Relaxed crystal structures

CaLuNi8B2 (P6/mmm), relaxed in r2SCAN:
{"group": "P6/mmm", "cell": {"a": 4.933, "c": 6.806}, "sites": [["Ca", "1a", 0, 0, 0], ["Lu", "1b", 0, 0, 0.5], ["Ni", "2d", "1/3", "2/3", 0.5], ["Ni", "6i", 0.5, 0, 0.2081], ["B", "2c", "1/3", "2/3", 0]]}

LuScCo6B4 (P6/mmm), relaxed in r2SCAN:
{"group": "P6/mmm", "cell": {"a": 4.946, "c": 5.807}, "sites": [["Sc", "1a", 0, 0, 0], ["Lu", "1b", 0, 0, 0.5], ["B", "2d", "1/3", "2/3", 0.5], ["Co", "6i", 0.5, 0, 0.2474], ["B", "2c", "1/3", "2/3", 0]]}

ScHfCo6B4 (P6/mmm), relaxed in r2SCAN:
{"group": "P6/mmm", "cell": {"a": 4.834, "c": 5.939}, "sites": [["Sc", "1a", 0, 0, 0], ["Hf", "1b", 0, 0, 0.5], ["B", "2d", "1/3", "2/3", 0.5], ["Co", "6i", 0.5, 0, 0.25], ["B", "2c", "1/3", "2/3", 0]]}

HfZrCo6B4 (P6/mmm), relaxed in r2SCAN:
{"group": "P6/mmm", "cell": {"a": 4.807, "c": 6.05}, "sites": [["Zr", "1a", 0, 0, 0], ["Hf", "1b", 0, 0, 0.5], ["B", "2d", "1/3", "2/3", 0.5], ["Co", "6i", 0.5, 0, 0.2509], ["B", "2c", "1/3", "2/3", 0]]}

ScTaCo6B4 (P6/mmm), relaxed in r2SCAN:
{"group": "P6/mmm", "cell": {"a": 4.766, "c": 5.999}, "sites": [["Sc", "1a", 0, 0, 0], ["Ta", "1b", 0, 0, 0.5], ["B", "2d", "1/3", "2/3", 0.5], ["Co", "6i", 0.5, 0, 0.2536], ["B", "2c", "1/3", "2/3", 0]]}

LuTaCo6B4 (P6/mmm), no spin, relaxed in r2SCAN:
{"group": "P6/mmm", "cell": {"a": 4.801, "c": 6.029}, "sites": [["Lu", "1a", 0, 0, 0], ["Ta", "1b", 0, 0, 0.5], ["B", "2d", "1/3", "2/3", 0.5], ["Co", "6i", 0.5, 0, 0.2572], ["B", "2c", "1/3", "2/3", 0]]}

CeHfCo6B4 (P6/mmm), no spin, relaxed in r2SCAN:
{"group": "P6/mmm", "cell": {"a": 4.887, "c": 6.074}, "sites": [["Ce", "1a", 0, 0, 0], ["Hf", "1b", 0, 0, 0.5], ["B", "2d", "1/3", "2/3", 0.5], ["Co", "6i", 0.5, 0, 0.2561], ["B", "2c", "1/3", "2/3", 0]]}

LuHfCo6B4 (P6/mmm), relaxed in r2SCAN:
{"group": "P6/mmm", "cell": {"a": 4.86, "c": 5.985}, "sites": [["Lu", "1a", 0, 0, 0], ["Hf", "1b", 0, 0, 0.5], ["B", "2d", "1/3", "2/3", 0.5], ["Co", "6i", 0.5, 0, 0.2534], ["B", "2c", "1/3", "2/3", 0]]}

YHfCo6B4 (P6/mmm), no spin, relaxed in r2SCAN:
{"group": "P6/mmm", "cell": {"a": 4.888, "c": 6.004}, "sites": [["Y", "1a", 0, 0, 0], ["Hf", "1b", 0, 0, 0.5], ["B", "2d", "1/3", "2/3", 0.5], ["Co", "6i", 0.5, 0, 0.2556], ["B", "2c", "1/3", "2/3", 0]]}
